Relaxed structures from a DFT study of CH2C adsorbed on Si-terminated TaSi2(10-12)

They can include metastable forms and reference structures, such as a clean host or a free molecule. Learned potentials proposed many of the starting structures, and made any amorphous part.

A slab (C2H2Si60Ta27), relaxed in rev-vdW-DF2 with the first 45 atoms held:
91
Lattice="14.3049 0 0 -4.6427 10.6756 0 0 0 22.5" pbc="T T F"
Si 10.787 1.638 6
Si 6.519 2.264 6.038
Si -0.298 5.197 6
Si 9.74 5.822 6.038
Si 2.923 8.755 6
Si -1.344 9.381 6.038
Si 13.721 0.529 6.488
Si 2.636 4.087 6.488
Si 5.857 7.646 6.488
Ta 8.317 0.564 6.88
Si 4.068 1.101 6.86
Ta 11.538 4.123 6.88
Si 7.289 4.66 6.86
Ta 0.454 7.681 6.88
Si 10.509 8.218 6.86
Ta 0.257 3.004 7.31
Ta 3.478 6.563 7.31
Ta 6.698 10.121 7.31
Ta 1.67 0.107 7.74
Ta 4.891 3.665 7.74
Ta 8.112 7.224 7.74
Si 9.069 3.049 7.759
Si -2.015 6.607 7.759
Si 1.205 10.166 7.759
Si 12.182 1.921 8.132
Si 1.098 5.48 8.132
Si 4.319 9.038 8.132
Si 6.761 2.045 8.581
Si 2.493 2.671 8.62
Si 9.981 5.604 8.581
Si 5.714 6.229 8.62
Si -1.103 9.162 8.581
Si 8.935 9.788 8.62
Si 9.695 0.936 9.069
Si -1.389 4.494 9.069
Si 1.831 8.053 9.069
Si 0.042 1.508 9.442
Si 3.263 5.067 9.442
Si 6.483 8.625 9.442
Ta 4.291 0.971 9.461
Ta 7.512 4.53 9.461
Ta 10.733 8.088 9.461
Ta 10.536 3.411 9.891
Ta -0.548 6.97 9.891
Ta 2.672 10.528 9.891
Ta 11.948 0.514 10.295
Si 5.042 3.44 10.312
Ta 0.868 4.073 10.3
Si 8.267 7 10.335
Ta 4.085 7.625 10.29
Si -2.808 10.558 10.32
Si 8.178 2.319 10.686
Si 11.415 5.867 10.681
Si 0.319 9.44 10.695
Si 12.775 3.086 11.169
Si 1.697 6.643 11.173
Si 9.145 9.585 11.22
Si 4.92 10.178 11.156
Si 2.703 2.453 11.254
Si 5.935 6.027 11.271
Si 5.652 1.342 11.707
Si 8.877 4.908 11.689
Si -2.194 8.441 11.706
Ta 0.274 1.421 12.023
Ta 3.506 4.961 12.027
Ta 6.747 8.501 12.075
Si 10.395 1.932 12.198
Si -0.672 5.476 12.203
Si 2.546 9.038 12.203
Ta 3.341 0.225 12.395
Ta 6.551 3.752 12.391
Ta 9.756 7.371 12.439
Ta 7.921 0.909 12.828
Ta 11.131 4.488 12.836
Ta 0.052 8.032 12.846
Si 12.153 0.328 12.928
Si 1.131 3.82 12.946
Si 4.326 7.39 12.924
Si -3.634 9.83 13.14
Si 4.142 2.652 13.238
Si 7.275 6.007 13.378
Si 12.775 2.676 13.58
Si 8.882 3.297 13.628
Si 1.678 6.2 13.572
Si -2.185 6.84 13.623
Si 4.947 9.791 13.579
Si 1.024 10.423 13.621
C 7.924 7.664 13.75
C 8.907 8.2 14.607
H 8.856 9.276 14.83
H 9.386 7.61 15.396

A slab (C2H2Si60Ta27), relaxed in rev-vdW-DF2 with the first 45 atoms held:
91
Lattice="14.3049 0 0 -4.6427 10.6756 0 0 0 22.5" pbc="T T F"
Si 10.787 1.638 6
Si 6.519 2.264 6.038
Si -0.298 5.197 6
Si 9.74 5.822 6.038
Si 2.923 8.755 6
Si -1.344 9.381 6.038
Si 13.721 0.529 6.488
Si 2.636 4.087 6.488
Si 5.857 7.646 6.488
Ta 8.317 0.564 6.88
Si 4.068 1.101 6.86
Ta 11.538 4.123 6.88
Si 7.289 4.66 6.86
Ta 0.454 7.681 6.88
Si 10.509 8.218 6.86
Ta 0.257 3.004 7.31
Ta 3.478 6.563 7.31
Ta 6.698 10.121 7.31
Ta 1.67 0.107 7.74
Ta 4.891 3.665 7.74
Ta 8.112 7.224 7.74
Si 9.069 3.049 7.759
Si -2.015 6.607 7.759
Si 1.205 10.166 7.759
Si 12.182 1.921 8.132
Si 1.098 5.48 8.132
Si 4.319 9.038 8.132
Si 6.761 2.045 8.581
Si 2.493 2.671 8.62
Si 9.981 5.604 8.581
Si 5.714 6.229 8.62
Si -1.103 9.162 8.581
Si 8.935 9.788 8.62
Si 9.695 0.936 9.069
Si -1.389 4.494 9.069
Si 1.831 8.053 9.069
Si 0.042 1.508 9.442
Si 3.263 5.067 9.442
Si 6.483 8.625 9.442
Ta 4.291 0.971 9.461
Ta 7.512 4.53 9.461
Ta 10.733 8.088 9.461
Ta 10.536 3.411 9.891
Ta -0.548 6.97 9.891
Ta 2.672 10.528 9.891
Ta 11.951 0.526 10.303
Si 5.048 3.439 10.312
Ta 0.861 4.074 10.303
Si 8.271 7.028 10.308
Ta 4.089 7.631 10.304
Si -2.816 10.56 10.313
Si 8.178 2.321 10.696
Si 11.398 5.885 10.697
Si 0.312 9.442 10.696
Si 12.776 3.086 11.171
Si 1.683 6.641 11.168
Si 9.15 9.581 11.244
Si 4.902 10.185 11.228
Si 2.688 2.449 11.261
Si 5.919 6.03 11.329
Si 5.649 1.351 11.735
Si 8.867 4.901 11.715
Si -2.227 8.49 11.722
Ta 0.271 1.405 12.035
Ta 3.489 4.953 12.003
Ta 6.733 8.539 11.966
Si 10.375 1.98 12.174
Si -0.703 5.491 12.196
Si 2.521 9.07 12.22
Ta 3.317 0.228 12.393
Ta 6.537 3.768 12.38
Ta 9.759 7.343 12.387
Ta 7.936 0.915 12.838
Ta 11.117 4.495 12.846
Ta 0.039 8.037 12.836
Si 12.118 0.342 12.947
Si 1.111 3.844 12.942
Si 4.108 7.343 12.959
Si 4.151 2.671 13.238
Si -3.758 9.775 13.256
Si 7.378 6.325 13.357
Si 12.776 2.693 13.581
Si 8.837 3.337 13.642
Si 1.699 6.216 13.584
Si -2.225 6.891 13.617
Si 1.004 10.435 13.641
Si 5.21 9.936 13.747
C 5.549 8.059 13.89
C 6.338 7.16 14.82
H 5.74 6.481 15.446
H 7.061 7.705 15.447

A slab (C2H2Si60Ta27), relaxed in rev-vdW-DF2 with the first 45 atoms held:
91
Lattice="14.3049 0 0 -4.6427 10.6756 0 0 0 22.5" pbc="T T F"
Si 10.787 1.638 6
Si 6.519 2.264 6.038
Si -0.298 5.197 6
Si 9.74 5.822 6.038
Si 2.923 8.755 6
Si -1.344 9.381 6.038
Si 13.721 0.529 6.488
Si 2.636 4.087 6.488
Si 5.857 7.646 6.488
Ta 8.317 0.564 6.88
Si 4.068 1.101 6.86
Ta 11.538 4.123 6.88
Si 7.289 4.66 6.86
Ta 0.454 7.681 6.88
Si 10.509 8.218 6.86
Ta 0.257 3.004 7.31
Ta 3.478 6.563 7.31
Ta 6.698 10.121 7.31
Ta 1.67 0.107 7.74
Ta 4.891 3.665 7.74
Ta 8.112 7.224 7.74
Si 9.069 3.049 7.759
Si -2.015 6.607 7.759
Si 1.205 10.166 7.759
Si 12.182 1.921 8.132
Si 1.098 5.48 8.132
Si 4.319 9.038 8.132
Si 6.761 2.045 8.581
Si 2.493 2.671 8.62
Si 9.981 5.604 8.581
Si 5.714 6.229 8.62
Si -1.103 9.162 8.581
Si 8.935 9.788 8.62
Si 9.695 0.936 9.069
Si -1.389 4.494 9.069
Si 1.831 8.053 9.069
Si 0.042 1.508 9.442
Si 3.263 5.067 9.442
Si 6.483 8.625 9.442
Ta 4.291 0.971 9.461
Ta 7.512 4.53 9.461
Ta 10.733 8.088 9.461
Ta 10.536 3.411 9.891
Ta -0.548 6.97 9.891
Ta 2.672 10.528 9.891
Ta 11.947 0.507 10.318
Si 5.05 3.447 10.308
Ta 0.868 4.082 10.3
Si 8.27 7.011 10.313
Ta 4.083 7.634 10.3
Si -2.818 10.56 10.306
Si 8.169 2.321 10.683
Si 11.408 5.876 10.691
Si 0.312 9.437 10.691
Si 2.704 2.46 11.249
Si 12.781 3.078 11.16
Si 1.691 6.634 11.156
Si 4.903 10.181 11.196
Si 5.901 6.032 11.301
Si 9.159 9.576 11.258
Si 5.634 1.363 11.707
Si 8.88 4.895 11.685
Si -2.213 8.47 11.702
Ta 0.295 1.412 12.029
Ta 3.496 4.967 12.031
Ta 6.731 8.516 12.05
Si 10.355 1.955 12.186
Si -0.683 5.509 12.205
Si 2.476 9.038 12.154
Ta 3.323 0.225 12.382
Ta 6.545 3.778 12.38
Ta 9.776 7.329 12.38
Ta 7.888 0.919 12.818
Ta 11.131 4.492 12.841
Ta 0.037 8.039 12.839
Si 1.132 3.922 12.927
Si 12.268 0.579 12.958
Si 4.3 7.511 12.97
Si 4.143 2.667 13.236
Si 7.432 6.168 13.228
Si -3.652 9.792 13.237
Si -1.235 2.995 13.59
Si 8.87 3.311 13.639
Si 1.83 6.38 13.578
Si -2.225 6.889 13.633
Si 1.001 10.436 13.628
Si 4.892 9.85 13.704
C 6.774 9.903 13.928
C 7.402 8.822 14.553
H 8.485 8.803 14.714
H 6.834 8.128 15.184

A slab (C2H2Si60Ta27), relaxed in rev-vdW-DF2 with the first 45 atoms held:
91
Lattice="14.3049 0 0 -4.6427 10.6756 0 0 0 22.5" pbc="T T F"
Si 10.787 1.638 6
Si 6.519 2.264 6.038
Si -0.298 5.197 6
Si 9.74 5.822 6.038
Si 2.923 8.755 6
Si -1.344 9.381 6.038
Si 13.721 0.529 6.488
Si 2.636 4.087 6.488
Si 5.857 7.646 6.488
Ta 8.317 0.564 6.88
Si 4.068 1.101 6.86
Ta 11.538 4.123 6.88
Si 7.289 4.66 6.86
Ta 0.454 7.681 6.88
Si 10.509 8.218 6.86
Ta 0.257 3.004 7.31
Ta 3.478 6.563 7.31
Ta 6.698 10.121 7.31
Ta 1.67 0.107 7.74
Ta 4.891 3.665 7.74
Ta 8.112 7.224 7.74
Si 9.069 3.049 7.759
Si -2.015 6.607 7.759
Si 1.205 10.166 7.759
Si 12.182 1.921 8.132
Si 1.098 5.48 8.132
Si 4.319 9.038 8.132
Si 6.761 2.045 8.581
Si 2.493 2.671 8.62
Si 9.981 5.604 8.581
Si 5.714 6.229 8.62
Si -1.103 9.162 8.581
Si 8.935 9.788 8.62
Si 9.695 0.936 9.069
Si -1.389 4.494 9.069
Si 1.831 8.053 9.069
Si 0.042 1.508 9.442
Si 3.263 5.067 9.442
Si 6.483 8.625 9.442
Ta 4.291 0.971 9.461
Ta 7.512 4.53 9.461
Ta 10.733 8.088 9.461
Ta 10.536 3.411 9.891
Ta -0.548 6.97 9.891
Ta 2.672 10.528 9.891
Ta 11.946 0.511 10.298
Si 5.064 3.457 10.332
Ta 0.86 4.067 10.329
Si 8.267 6.997 10.314
Ta 4.089 7.627 10.299
Si -2.831 10.546 10.298
Si 8.188 2.307 10.688
Si 11.407 5.883 10.701
Si 0.324 9.438 10.691
Si 2.73 2.436 11.128
Si 12.782 3.073 11.172
Si 5.96 6.034 11.215
Si 1.7 6.623 11.171
Si 4.902 10.186 11.162
Si 9.136 9.569 11.252
Si 5.632 1.352 11.726
Si 8.89 4.911 11.707
Si -2.224 8.455 11.723
Ta 0.286 1.392 12.027
Ta 6.721 8.53 12.03
Ta 3.557 4.916 12.082
Si 10.397 1.931 12.213
Si -0.689 5.5 12.199
Si 2.517 9.063 12.227
Ta 3.294 0.193 12.356
Ta 6.53 3.821 12.441
Ta 9.76 7.342 12.388
Ta 7.894 0.933 12.847
Ta 11.142 4.471 12.846
Ta 0.057 8.023 12.822
Si 12.203 0.302 12.935
Si 4.299 7.436 12.928
Si 1.188 3.79 13.014
Si 7.417 6.239 13.229
Si -3.732 9.757 13.24
Si 3.24 2.491 13.546
Si 12.859 2.724 13.58
Si 8.87 3.329 13.628
C 4.76 3.994 13.62
Si 1.663 6.187 13.597
Si -2.215 6.867 13.628
Si 4.96 9.849 13.575
Si 0.963 10.45 13.628
C 4.31 3.448 14.888
H 4.998 2.866 15.516
H 3.571 4.029 15.466
